Relaxed point defects in Hg3Te2Cl2 (I213)

Each is one defect in a periodic cell, named by the atoms that it adds and removes. Nearby atoms may have rearranged, and its site needn't be the most stable one. Unless it was free, the lattice is the bulk crystal's, which may come from another functional.

Na in place of one Hg atom (Cl16Hg23NaTe16, charge -1), relaxed in r2SCAN+rVV10:
56
Lattice="-9.3118 -9.3118 0 -9.3118 0 -9.3118 0 -9.3118 -9.3118" pbc="T T T"
Cl -18.206 -18.325 -18.2
Te -11.974 -11.257 -16.686
Hg -12.209 -13.959 -16.618
Te -15.981 -15.599 -15.883
Hg -9.257 -6.974 -15.789
Cl -8.939 -9.613 -14.395
Cl -9.643 -13.713 -14.163
Hg -11.857 -11.223 -13.996
Hg -16.155 -12.216 -13.938
Cl -4.995 -9.543 -13.898
Cl -13.64 -13.672 -13.711
Cl -14.271 -9.624 -13.614
Hg -13.976 -16.487 -12.375
Te -11.296 -7.35 -11.994
Te -7.313 -6.623 -11.998
Te -11.287 -16.663 -11.928
Hg -7.63 -9.305 -11.802
Hg -11.173 -13.972 -11.606
Hg -11.109 -4.659 -11.606
Te -7.335 -11.962 -11.395
Te -11.299 -11.274 -11.351
Te -16.62 -12.006 -11.278
Hg -4.671 -11.544 -11.196
Hg -13.98 -11.447 -10.887
Cl -13.696 -4.864 -9.688
Cl -13.655 -14.28 -9.577
Cl -4.958 -8.996 -9.65
Cl -14.274 -9.063 -9.368
Hg -11.402 -7.695 -9.307
Hg -2.532 -7.467 -9.287
Hg -6.865 -6.456 -9.337
Hg -6.944 -15.712 -9.213
Cl -9.642 -14.203 -9.112
Cl -9.022 -9.126 -9.084
Cl -9.65 -5.036 -9.109
Hg -9.306 -11.852 -7.593
Hg -9.257 -2.257 -7.487
Te -6.681 -3.016 -7.397
Te -6.602 -11.963 -7.3
Te -11.97 -11.332 -7.269
Na -15.828 -9.311 -6.966
Hg -6.563 -9.308 -6.958
Te -11.962 -7.276 -6.691
Te -6.605 -6.646 -6.661
Hg -2.926 -4.667 -6.749
Te -2.645 -7.361 -6.601
Hg -9.308 -6.737 -6.374
Cl -9.03 -9.492 -4.885
Cl -9.622 -13.575 -4.839
Hg -6.964 -2.964 -4.754
Hg -11.379 -11.003 -4.653
Cl -4.368 -4.446 -4.298
Hg -4.671 -7.044 -2.81
Te -7.341 -6.659 -2.571
Hg -7.614 -9.332 -2.26
Te -1.98 -1.957 -1.963

Na in place of one Hg atom (Cl16Hg23NaTe16, charge +1), loosely relaxed in r2SCAN+rVV10:
56
Lattice="-9.3118 -9.3118 0 -9.3118 0 -9.3118 0 -9.3118 -9.3118" pbc="T T T"
Te -11.903 -11.287 -16.664
Hg -12.344 -13.956 -16.405
Te -15.952 -15.696 -15.942
Hg -9.283 -6.779 -15.791
Na -6.704 -9.422 -15.438
Cl -9.07 -9.578 -14.269
Cl -9.674 -13.737 -14.186
Hg -16.354 -12.395 -14.116
Hg -11.699 -11.068 -13.986
Cl -13.67 -13.657 -13.685
Cl -14.282 -9.545 -13.691
Cl -4.866 -9.567 -13.607
Hg -13.939 -16.287 -12.292
Te -11.281 -7.306 -12.027
Te -7.317 -6.617 -12.012
Te -11.238 -16.598 -11.946
Hg -7.605 -9.296 -11.71
Hg -11.051 -4.604 -11.729
Hg -10.993 -13.915 -11.579
Te -16.724 -11.991 -11.465
Te -11.401 -11.233 -11.307
Hg -14.021 -11.973 -11.247
Te -7.305 -11.945 -11.249
Hg -4.628 -11.504 -11.055
Cl -13.684 -4.872 -9.673
Cl -13.674 -14.308 -9.615
Cl -4.925 -8.975 -9.618
Hg -6.95 -15.452 -9.278
Hg -11.362 -7.452 -9.338
Hg -2.588 -7.428 -9.331
Hg -6.978 -6.455 -9.333
Cl -9.606 -14.185 -9.087
Cl -15.034 -9.297 -9.134
Cl -9.046 -9.035 -9.103
Cl -9.657 -5.056 -9.095
Cl -17.029 -9.327 -8.901
Hg -9.362 -11.646 -7.649
Te -6.663 -11.963 -7.426
Te -12.046 -11.271 -7.331
Hg -9.265 -2.715 -7.329
Te -6.606 -3.068 -7.203
Hg -6.492 -9.325 -7.006
Hg -2.959 -4.63 -6.881
Te -12.036 -7.315 -6.723
Te -6.636 -6.67 -6.669
Te -2.639 -7.322 -6.643
Hg -9.344 -6.867 -6.391
Cl -9.708 -13.598 -4.992
Cl -9.112 -9.514 -5.035
Hg -11.609 -10.961 -4.669
Hg -6.932 -3.083 -4.563
Cl -4.259 -4.358 -4.303
Hg -7.392 -9.342 -2.9
Hg -4.626 -6.801 -2.873
Te -7.312 -6.62 -2.634
Te -1.929 -1.926 -1.993

Na in place of one Hg atom (Cl16Hg23NaTe16, atomic moments summing to 0.6 μB), relaxed in r2SCAN+rVV10:
56
Lattice="-9.3118 -9.3118 0 -9.3118 0 -9.3118 0 -9.3118 -9.3118" pbc="T T T"
Cl -18.174 -18.353 -18.158
Te -11.929 -11.264 -16.697
Hg -12.225 -13.963 -16.591
Te -16.002 -15.421 -15.98
Hg -9.27 -6.886 -15.807
Cl -8.891 -9.582 -14.471
Cl -9.611 -13.729 -14.169
Hg -11.858 -11.179 -14.007
Cl -5.042 -9.507 -14.008
Hg -16.188 -12.165 -13.86
Cl -13.639 -13.678 -13.732
Cl -14.259 -9.618 -13.65
Hg -13.96 -16.466 -12.384
Te -7.306 -6.624 -12.093
Te -11.265 -7.356 -11.985
Te -11.28 -16.667 -11.932
Hg -7.629 -9.302 -11.892
Hg -11.175 -13.97 -11.652
Hg -11.077 -4.653 -11.633
Te -7.328 -11.929 -11.353
Te -11.289 -11.275 -11.368
Te -16.612 -12.015 -11.205
Hg -4.655 -11.534 -11.14
Hg -13.959 -11.481 -10.885
Cl -13.717 -4.843 -9.684
Cl -13.677 -14.278 -9.581
Cl -4.945 -9.009 -9.634
Hg -6.92 -6.495 -9.432
Hg -6.97 -15.623 -9.315
Cl -14.323 -9.09 -9.302
Hg -11.381 -7.705 -9.309
Hg -2.52 -7.459 -9.295
Cl -9.636 -14.193 -9.12
Cl -8.991 -9.152 -9.088
Cl -9.618 -5.009 -9.113
Hg -9.306 -11.801 -7.593
Hg -9.243 -2.396 -7.462
Te -11.969 -11.324 -7.272
Te -6.655 -3.186 -7.326
Te -6.613 -12.037 -7.231
Na -15.899 -9.312 -7.008
Hg -6.481 -9.307 -6.966
Te -6.643 -6.573 -6.752
Hg -2.924 -4.656 -6.756
Te -11.978 -7.293 -6.709
Te -2.633 -7.351 -6.61
Hg -9.33 -6.774 -6.368
Cl -9.007 -9.494 -4.902
Cl -9.605 -13.59 -4.842
Hg -11.405 -10.951 -4.659
Hg -6.908 -3.007 -4.675
Cl -4.364 -4.46 -4.295
Hg -4.644 -7.093 -2.811
Te -7.324 -6.706 -2.644
Hg -7.627 -9.343 -2.153
Te -1.968 -1.95 -1.981

Na in place of one Hg atom (Cl16Hg23NaTe16, charge +2, atomic moments summing to 0.6 μB), loosely relaxed in r2SCAN+rVV10:
56
Lattice="-9.3118 -9.3118 0 -9.3118 0 -9.3118 0 -9.3118 -9.3118" pbc="T T T"
Te -11.875 -11.289 -16.683
Hg -12.393 -13.958 -16.463
Te -15.96 -15.554 -16.004
Hg -9.28 -6.719 -15.823
Na -6.698 -9.284 -15.382
Cl -9.044 -9.652 -14.335
Cl -9.662 -13.761 -14.18
Hg -16.374 -12.327 -14.05
Hg -11.73 -11.09 -13.996
Cl -13.694 -13.647 -13.696
Cl -14.297 -9.519 -13.729
Cl -4.863 -9.627 -13.641
Hg -13.936 -16.288 -12.315
Te -7.322 -6.627 -12.111
Te -11.266 -7.297 -12.043
Te -11.247 -16.593 -11.945
Hg -7.633 -9.292 -11.771
Hg -11.075 -4.595 -11.723
Hg -11.013 -13.913 -11.562
Te -16.728 -11.984 -11.398
Te -11.408 -11.227 -11.321
Hg -14.019 -11.983 -11.226
Te -7.303 -11.909 -11.196
Hg -4.619 -11.455 -11.049
Cl -13.702 -4.849 -9.702
Cl -13.717 -14.312 -9.6
Cl -4.949 -8.933 -9.591
Hg -11.387 -7.482 -9.359
Hg -7.031 -6.52 -9.435
Hg -6.961 -15.484 -9.34
Hg -2.583 -7.413 -9.33
Cl -9.587 -14.155 -9.099
Cl -9.02 -9.012 -9.084
Cl -9.672 -5.058 -9.116
Cl -14.988 -9.422 -8.951
Cl -16.997 -9.425 -8.746
Hg -9.314 -11.605 -7.667
Te -6.629 -11.957 -7.358
Te -11.997 -11.261 -7.332
Hg -9.294 -2.864 -7.311
Te -6.622 -3.317 -7.141
Hg -6.381 -9.283 -6.981
Hg -2.913 -4.619 -6.885
Te -12.101 -7.319 -6.753
Te -6.734 -6.541 -6.751
Te -2.618 -7.313 -6.645
Hg -9.423 -6.885 -6.387
Cl -9.042 -9.463 -5.05
Cl -9.682 -13.58 -4.986
Hg -11.545 -10.955 -4.676
Hg -6.928 -3.099 -4.486
Cl -4.276 -4.358 -4.327
Hg -4.615 -6.811 -2.898
Hg -7.386 -9.352 -2.819
Te -7.309 -6.642 -2.671
Te -1.92 -1.912 -1.998
